Relaxed surfaces of CsAgZrTe3 (Cmcm)

Miller indices refer to the conventional cell with roughly a = 4.2 Å, b = 16.6 Å, c = 11.2 Å. A slab's termination, or an adsorbate's site, needn't be the most stable one. Unless it was free, the lattice is the bulk crystal's, which may come from another functional.

A (130) slab (8 Ag, 8 Cs, 24 Te and 8 Zr atoms), relaxed in r2SCAN+rVV10 with the first 14 atoms held:
48
Lattice="10.5192 0 0 0 11.1919 0 0 0 29.8723" pbc="T T F"
Ag 6.136 2.798 12.826
Ag 7.256 8.394 13.673
Cs 0.77 8.394 14.071
Te 4.564 8.394 14.288
Te 8.309 6.007 14.468
Te 8.309 10.781 14.468
Zr 5.422 0 14.936
Zr 5.422 5.596 14.936
Te 2.534 0.411 15.404
Te 2.534 5.185 15.404
Te 6.279 2.798 15.584
Cs 10.073 2.798 15.801
Ag 3.587 2.798 16.199
Ag 4.708 8.394 17.046
Te 1.045 3.102 8.006
Te 7.297 5.273 8.732
Te 7.813 1.014 8.842
Cs 4.601 2.715 8.954
Ag 0.07 0.848 9.157
Zr 9.24 3.507 9.419
Cs 3.338 8.188 10.409
Ag 9.74 8.343 10.716
Te 7.063 8.547 10.829
Te 0.147 5.831 10.986
Te 0.53 10.61 11.352
Zr 8.16 0.034 11.513
Zr 7.837 5.903 11.602
Te 5.155 0.389 12.043
Te 5.035 5.173 12.044
Te 8.889 2.84 12.174
Cs 2.142 2.764 12.337
Cs 8.702 8.36 17.535
Te 1.955 8.436 17.698
Te 5.688 5.985 17.829
Te 5.809 10.769 17.829
Zr 3.007 0.307 18.271
Zr 2.684 5.63 18.36
Te 10.314 5.014 18.52
Te 0.178 0.235 18.886
Te 3.781 2.951 19.043
Ag 1.104 2.747 19.156
Cs 7.506 2.592 19.464
Zr 1.604 9.103 20.453
Ag 0.254 6.444 20.715
Cs 6.243 8.311 20.919
Te 3.031 6.61 21.03
Te 3.547 10.869 21.14
Te 9.799 8.698 21.867

A (010) slab (4 Ag, 4 Cs, 12 Te and 4 Zr atoms), relaxed in r2SCAN+rVV10 with the first 10 atoms held:
24
Lattice="4.2277 0 0 0 11.1919 0 0 0 33.093" pbc="T T F"
Ag 2.114 2.798 13.052
Te 0 8.394 13.425
Te 2.114 0.411 14.372
Te 2.114 5.185 14.372
Cs 0 2.798 16.51
Cs 2.114 8.394 16.583
Te 0 6.007 18.721
Te 0 10.781 18.721
Te 2.114 2.798 19.668
Ag 0 8.394 20.041
Cs 0 8.394 8.524
Te 2.114 5.985 10.332
Te 2.114 10.803 10.332
Te 0 2.798 11.251
Ag 2.114 8.394 11.66
Zr 0 0.05 12.365
Zr 0 5.545 12.365
Zr 2.114 5.646 20.728
Zr 2.114 11.141 20.728
Ag 0 2.798 21.433
Te 2.114 8.394 21.842
Te 0 0.389 22.761
Te 0 5.207 22.761
Cs 2.114 2.798 24.569

A (001) slab (4 Ag, 4 Cs, 12 Te and 4 Zr atoms), relaxed in r2SCAN+rVV10 with the first 6 atoms held:
24
Lattice="4.2277 0 0 0 16.7856 0 0 0 27.5719" pbc="T T F"
Ag 2.114 0.702 13.786
Cs 0 4.16 13.786
Te 2.114 7.318 13.786
Ag 0 9.095 13.786
Cs 2.114 12.553 13.786
Te 0 15.711 13.786
Te 2.114 9.533 7.857
Ag 0 7.948 8.303
Cs 0 12.624 8.451
Te 2.114 15.203 10.088
Te 0 6.448 10.509
Zr 2.114 8.475 10.521
Zr 0 0.016 11.292
Te 2.114 2.058 11.336
Te 0 10.392 11.382
Te 2.114 1.999 16.19
Te 0 10.45 16.236
Zr 2.114 8.409 16.28
Zr 0 0.082 17.051
Te 2.114 14.841 17.063
Te 0 6.811 17.484
Cs 2.114 4.231 19.121
Ag 2.114 16.341 19.269
Te 0 1.14 19.715

A (011) slab (6 Ag, 6 Cs, 18 Te and 6 Zr atoms), relaxed in r2SCAN+rVV10 with the first 16 atoms held:
36
Lattice="4.2277 0 0 0 20.1746 0 0 0 31.1269" pbc="T T F"
Te 2.114 1.432 12.639
Ag 2.114 11.829 12.846
Ag 0 2.911 13.625
Te 0 13.308 13.832
Te 2.114 9.407 14.1
Te 0 19.038 14.784
Cs 2.114 5.788 15.543
Zr 2.114 0.774 15.563
Zr 0 10.861 15.563
Cs 2.114 15.935 15.584
Te 0 2.685 16.343
Te 2.114 12.316 17.027
Te 0 8.415 17.295
Ag 0 18.812 17.502
Ag 2.114 9.894 18.281
Te 2.114 0.116 18.488
Ag 0 4.822 8.472
Te 2.114 6.369 8.953
Te 0 2.366 9.471
Te 2.114 12.026 10.067
Zr 2.114 4.024 10.678
Cs 0 8.789 10.88
Te 2.114 15.762 11.03
Cs 0 18.998 10.979
Zr 0 13.783 11.112
Te 0 5.322 12.351
Te 0 16.401 18.776
Zr 0 7.94 20.014
Cs 0 2.725 20.148
Te 2.114 5.961 20.097
Cs 0 12.934 20.247
Zr 2.114 17.699 20.449
Te 2.114 9.697 21.059
Te 0 19.357 21.655
Te 2.114 15.354 22.174
Ag 0 16.901 22.654

A (131) slab (8 Ag, 8 Cs, 24 Te and 8 Zr atoms), relaxed in r2SCAN+rVV10 with the first 17 atoms held:
48
Lattice="10.5192 0 0 2.5487 11.6892 0 0 0 28.6521" pbc="T T F"
Te 2.016 5.304 12.009
Te 10.505 1.909 12.151
Ag 3.587 11.084 12.224
Te 5.761 7.537 12.87
Zr 2.873 7.796 13.436
Te 10.505 8.055 14.003
Ag 2.159 4.508 14.649
Te 3.212 1.993 14.722
Te 3.731 10.288 14.864
Cs 6.192 4.393 15.03
Zr 0.325 1.465 15.051
Cs 7.525 10.225 15.072
Te 9.986 4.33 15.238
Te 7.956 0.936 15.38
Ag 11.558 10.11 15.453
Te 3.212 6.564 16.1
Zr 10.844 6.822 16.666
Te 6.231 1.005 7.586
Cs 10.14 0.674 8.413
Te 8.473 4.017 8.362
Cs 11.357 6.454 8.48
Te 4.606 6.312 8.594
Ag 7.281 6.355 8.725
Zr 5.784 3.454 8.82
Te 2.649 2.944 8.931
Ag 4.191 0.704 9.262
Te 8.25 8.698 9.49
Zr 5.6 8.551 10.319
Te 2.668 9.054 10.669
Ag 4.698 5.538 11.267
Te 5.784 3.003 11.608
Te 6.267 11.198 11.593
Cs 10.057 11.236 11.608
Zr 2.815 2.376 11.716
Cs 8.813 5.418 11.881
Te 7.921 7.151 16.976
Ag 10.061 3.514 17.885
Te 0.499 0.966 17.96
Zr 8.073 0.394 18.063
Te 11.517 9.33 18.192
Cs 3.585 3.168 18.47
Te 7.969 11.54 18.625
Cs 4.862 9.154 18.815
Te 7.47 3.164 19.067
Ag 8.799 8.941 19.103
Te 11.234 5.619 19.298
Zr 8.453 5.774 19.333
Te 7.63 7.481 21.218
